Relaxed structures: P-3m1 SnSe2(0001) on Pna21 MgGeN2(100)

8 cells of SnSe2(0001) on 3 of MgGeN2(100), with [1-100] along [010]; the film is strained by +1.0% and −0.7% in the plane and −0.1% along its normal. The learned potential PET-MAD placed the film on the substrate, for up to three pairs of terminations. DFT then relaxed up to 6 Å on each side of the interface, with the rest of the substrate held and the rest of the film rigid, and the same atoms of each slab alone.

The interface (42 Ge, 42 Mg, 84 N, 64 Se and 32 Sn atoms), relaxed in r2SCAN+rVV10:
264
Lattice="0 6.5931 0 -15.4853 0 0 0 0 56" pbc="T T F"
N -14.993 5.69 7.218
N -9.832 5.69 7.218
N -4.67 5.69 7.218
Mg -13.004 5.778 7.313
Mg -7.842 5.778 7.313
Mg -2.68 5.778 7.313
N -14.796 2.592 7.512
N -9.634 2.592 7.512
N -4.472 2.592 7.512
Ge -13.063 2.523 7.74
Ge -7.901 2.523 7.74
Ge -2.739 2.523 7.74
N -12.194 4.041 8.075
N -7.032 4.041 8.075
N -1.87 4.041 8.075
Ge -15.469 4.23 8.102
Ge -10.307 4.23 8.102
Ge -5.145 4.23 8.102
Mg -10.327 0.777 8.157
Mg -5.166 0.777 8.157
Mg -0.004 0.777 8.157
N -12.405 0.938 8.305
N -7.243 0.938 8.305
N -2.082 0.938 8.305
N -15.011 4.229 9.971
N -9.85 4.229 9.971
N -4.688 4.229 9.971
Ge -12.958 0.809 10.145
Ge -7.796 0.809 10.145
Ge -2.635 0.809 10.145
Mg -12.905 4.145 10.099
Mg -7.743 4.145 10.099
Mg -2.581 4.145 10.099
N -14.8 0.701 10.181
N -9.638 0.701 10.181
N -4.476 0.701 10.181
Ge -10.341 5.75 10.911
Ge -5.18 5.75 10.911
Ge -0.018 5.75 10.911
N -12.203 5.895 10.854
N -7.042 5.895 10.854
N -1.88 5.895 10.854
Mg -10.324 2.481 10.965
Mg -5.163 2.481 10.965
Mg -0.001 2.481 10.965
N -12.422 2.346 11.052
N -7.26 2.346 11.052
N -2.099 2.346 11.052
N -14.997 5.648 12.708
N -9.835 5.648 12.708
N -4.673 5.648 12.708
Mg -12.905 5.781 12.791
Mg -7.743 5.781 12.791
Mg -2.581 5.781 12.791
Ge -12.945 2.467 12.852
Ge -7.783 2.467 12.852
Ge -2.621 2.467 12.852
N -14.804 2.59 12.928
N -9.642 2.59 12.928
N -4.48 2.59 12.928
N -12.223 4.004 13.587
N -7.061 4.004 13.587
N -1.899 4.004 13.587
Mg -10.324 0.812 13.724
Mg -5.162 0.812 13.724
Mg 0 0.812 13.724
Ge -10.364 4.126 13.662
Ge -5.202 4.126 13.662
Ge -0.04 4.126 13.662
N -12.416 0.945 13.807
N -7.254 0.945 13.807
N -2.093 0.945 13.807
Mg -12.905 4.109 15.536
Mg -7.743 4.109 15.536
Mg -2.581 4.109 15.536
N -14.997 4.242 15.453
N -9.835 4.242 15.453
N -4.673 4.242 15.453
Ge -12.945 0.83 15.598
Ge -7.783 0.83 15.598
Ge -2.621 0.83 15.598
N -14.804 0.707 15.673
N -9.642 0.707 15.673
N -4.48 0.707 15.673
N -12.223 5.886 16.333
N -7.061 5.886 16.333
N -1.899 5.886 16.333
Ge -10.364 5.763 16.408
Ge -5.202 5.763 16.408
Ge -0.04 5.763 16.408
Mg -10.324 2.484 16.47
Mg -5.162 2.484 16.47
Mg 0 2.484 16.47
N -12.416 2.351 16.553
N -7.254 2.351 16.553
N -2.093 2.351 16.553
N -14.997 5.648 18.198
N -9.835 5.648 18.198
N -4.673 5.648 18.198
Ge -12.945 2.467 18.343
Ge -7.783 2.467 18.343
Ge -2.621 2.467 18.343
Mg -12.905 5.781 18.281
Mg -7.743 5.781 18.281
Mg -2.581 5.781 18.281
N -14.804 2.59 18.418
N -9.642 2.59 18.418
N -4.48 2.59 18.418
N -12.223 4.004 19.078
N -7.061 4.004 19.078
N -1.899 4.004 19.078
Mg -10.324 0.812 19.215
Mg -5.162 0.812 19.215
Mg 0 0.812 19.215
Ge -10.364 4.126 19.153
Ge -5.202 4.126 19.153
Ge -0.04 4.126 19.153
N -12.416 0.945 19.298
N -7.254 0.945 19.298
N -2.093 0.945 19.298
Mg -7.739 4.119 21.047
Mg -2.59 4.119 21.022
N -14.985 4.247 20.952
N -9.846 4.245 20.954
N -4.69 4.258 20.951
N -9.639 0.709 21.147
Ge -12.95 0.817 21.084
Ge -7.785 0.826 21.073
Ge -2.61 0.839 21.09
Mg -12.889 4.115 21.051
N -14.806 0.707 21.165
N -4.474 0.709 21.166
N -7.065 5.908 21.836
N -1.898 5.886 21.802
Mg -5.153 2.481 21.945
Mg -0.024 2.482 21.947
Ge -10.366 5.784 21.889
Ge -5.215 5.787 21.89
Ge -0.051 5.77 21.889
N -12.223 5.904 21.862
N -12.419 2.321 22.034
N -7.253 2.331 22.017
N -2.115 2.374 21.997
Mg -10.329 2.462 21.954
N -14.975 5.679 23.706
N -9.788 5.673 23.668
N -4.685 5.674 23.708
Ge -2.585 2.437 23.842
Ge -12.911 2.478 23.824
Ge -7.748 2.474 23.806
Mg -2.597 5.745 23.783
Mg -7.708 5.843 23.82
N -14.763 2.538 23.942
N -9.609 2.533 23.929
N -4.462 2.651 23.914
Mg -12.911 5.792 23.855
N -12.165 4.013 24.401
N -7.089 4.04 24.383
N -1.812 3.997 24.416
Ge -10.378 4.107 24.489
Ge -5.316 4.131 24.461
Ge -0.047 4.102 24.506
Mg -0.223 0.813 24.676
N -2.254 0.889 24.672
Mg -10.238 0.767 24.824
Mg -4.892 0.846 24.795
N -12.336 0.962 24.818
N -7.098 1.009 24.83
Se -7.956 1.326 26.559
Se -12.275 1.436 26.67
Se -10.002 4.88 26.766
Se -14.35 4.686 26.877
Se -5.879 4.766 27.076
Se -0.596 1.46 27.217
Se -4.208 1.393 27.285
Se -2.442 4.768 27.347
Sn -12.103 5.755 28.353
Sn -9.985 2.428 28.518
Sn -14.159 2.502 28.637
Sn -6.179 2.515 28.631
Sn -8.089 5.813 28.606
Sn -0.496 5.828 28.808
Sn -2.406 2.615 28.966
Sn -4.268 5.822 28.975
Se -12.059 3.509 29.901
Se -10.228 0.107 30.052
Se -13.906 0.26 30.133
Se -8.103 3.581 30.142
Se -6.301 0.367 30.3
Se -4.396 3.563 30.439
Se -0.37 3.616 30.385
Se -2.335 0.378 30.471
Se -12.025 1.371 33.323
Se -8.154 1.371 33.323
Se -4.283 1.371 33.323
Se -0.411 1.371 33.323
Se -13.961 4.667 33.323
Se -10.09 4.667 33.323
Se -6.218 4.667 33.323
Se -2.347 4.667 33.323
Sn -13.961 2.47 34.897
Sn -10.09 2.47 34.897
Sn -6.218 2.47 34.897
Sn -2.347 2.47 34.897
Sn -12.025 5.766 34.897
Sn -8.154 5.766 34.897
Sn -4.283 5.766 34.897
Sn -0.411 5.766 34.897
Se -13.961 0.272 36.47
Se -10.09 0.272 36.47
Se -6.218 0.272 36.47
Se -2.347 0.272 36.47
Se -12.025 3.569 36.47
Se -8.154 3.569 36.47
Se -4.283 3.569 36.47
Se -0.411 3.569 36.47
Se -12.025 1.371 39.536
Se -8.154 1.371 39.536
Se -4.283 1.371 39.536
Se -0.411 1.371 39.536
Se -13.961 4.667 39.536
Se -10.09 4.667 39.536
Se -6.218 4.667 39.536
Se -2.347 4.667 39.536
Sn -13.961 2.47 41.11
Sn -10.09 2.47 41.11
Sn -6.218 2.47 41.11
Sn -2.347 2.47 41.11
Sn -12.025 5.766 41.11
Sn -8.154 5.766 41.11
Sn -4.283 5.766 41.11
Sn -0.411 5.766 41.11
Se -13.961 0.272 42.683
Se -10.09 0.272 42.683
Se -6.218 0.272 42.683
Se -2.347 0.272 42.683
Se -12.025 3.569 42.683
Se -8.154 3.569 42.683
Se -4.283 3.569 42.683
Se -0.411 3.569 42.683
Se -12.021 1.368 45.714
Se -8.15 1.368 45.714
Se -4.278 1.368 45.714
Se -0.407 1.368 45.714
Se -13.957 4.664 45.714
Se -10.085 4.664 45.714
Se -6.214 4.664 45.714
Se -2.343 4.664 45.714
Sn -13.954 2.468 47.286
Sn -10.082 2.468 47.286
Sn -6.211 2.468 47.286
Sn -2.34 2.468 47.286
Sn -12.018 5.765 47.286
Sn -8.147 5.765 47.286
Sn -4.275 5.765 47.286
Sn -0.404 5.765 47.286
Se -13.954 0.274 48.853
Se -10.083 0.274 48.853
Se -6.212 0.274 48.853
Se -2.34 0.274 48.853
Se -12.019 3.57 48.853
Se -8.147 3.57 48.853
Se -4.276 3.57 48.853
Se -0.405 3.57 48.853

The strained slab of P-3m1 SnSe2(0001) alone (64 Se and 32 Sn atoms), relaxed in r2SCAN+rVV10:
96
Lattice="0 6.5931 0 -15.4853 0 0 0 0 35.84" pbc="T T F"
Se -12.047 1.381 7.072
Se -8.176 1.381 7.072
Se -4.305 1.381 7.072
Se -0.433 1.381 7.072
Se -13.983 4.678 7.071
Se -10.112 4.678 7.071
Se -6.24 4.678 7.071
Se -2.369 4.678 7.071
Sn -13.982 2.482 8.637
Sn -10.111 2.482 8.637
Sn -6.24 2.482 8.637
Sn -2.368 2.482 8.637
Sn -12.047 5.778 8.636
Sn -8.175 5.778 8.636
Sn -4.304 5.778 8.636
Sn -0.433 5.778 8.636
Se -13.983 0.283 10.21
Se -10.111 0.283 10.21
Se -6.24 0.284 10.21
Se -2.369 0.284 10.21
Se -12.047 3.58 10.21
Se -8.176 3.58 10.21
Se -4.304 3.58 10.21
Se -0.433 3.58 10.21
Se -12.052 1.38 13.239
Se -8.18 1.38 13.239
Se -4.309 1.38 13.239
Se -0.438 1.38 13.239
Se -13.987 4.676 13.239
Se -10.116 4.676 13.239
Se -6.245 4.676 13.239
Se -2.373 4.676 13.239
Sn -13.987 2.478 14.813
Sn -10.116 2.478 14.813
Sn -6.245 2.478 14.813
Sn -2.373 2.478 14.813
Sn -12.052 5.775 14.813
Sn -8.18 5.775 14.813
Sn -4.309 5.775 14.813
Sn -0.438 5.775 14.813
Se -13.987 0.281 16.386
Se -10.116 0.281 16.386
Se -6.245 0.281 16.386
Se -2.373 0.281 16.386
Se -12.052 3.577 16.386
Se -8.18 3.577 16.386
Se -4.309 3.577 16.386
Se -0.438 3.577 16.386
Se -12.052 1.38 19.452
Se -8.18 1.38 19.452
Se -4.309 1.38 19.452
Se -0.438 1.38 19.452
Se -13.987 4.676 19.452
Se -10.116 4.676 19.452
Se -6.245 4.676 19.452
Se -2.373 4.676 19.452
Sn -13.987 2.478 21.026
Sn -10.116 2.478 21.026
Sn -6.245 2.478 21.026
Sn -2.373 2.478 21.026
Sn -12.052 5.775 21.026
Sn -8.18 5.775 21.026
Sn -4.309 5.775 21.026
Sn -0.438 5.775 21.026
Se -13.987 0.281 22.6
Se -10.116 0.281 22.6
Se -6.245 0.281 22.6
Se -2.373 0.281 22.6
Se -12.052 3.577 22.6
Se -8.18 3.577 22.6
Se -4.309 3.577 22.6
Se -0.438 3.577 22.6
Se -12.047 1.377 25.63
Se -8.176 1.377 25.63
Se -4.304 1.377 25.63
Se -0.433 1.377 25.63
Se -13.983 4.673 25.63
Se -10.111 4.673 25.63
Se -6.24 4.673 25.63
Se -2.369 4.673 25.63
Sn -13.98 2.477 27.202
Sn -10.109 2.477 27.202
Sn -6.237 2.477 27.202
Sn -2.366 2.477 27.202
Sn -12.044 5.774 27.202
Sn -8.173 5.774 27.202
Sn -4.302 5.774 27.202
Sn -0.43 5.774 27.202
Se -13.981 0.282 28.769
Se -10.109 0.282 28.769
Se -6.238 0.282 28.769
Se -2.367 0.282 28.769
Se -12.045 3.579 28.769
Se -8.174 3.579 28.769
Se -4.302 3.579 28.769
Se -0.431 3.579 28.769
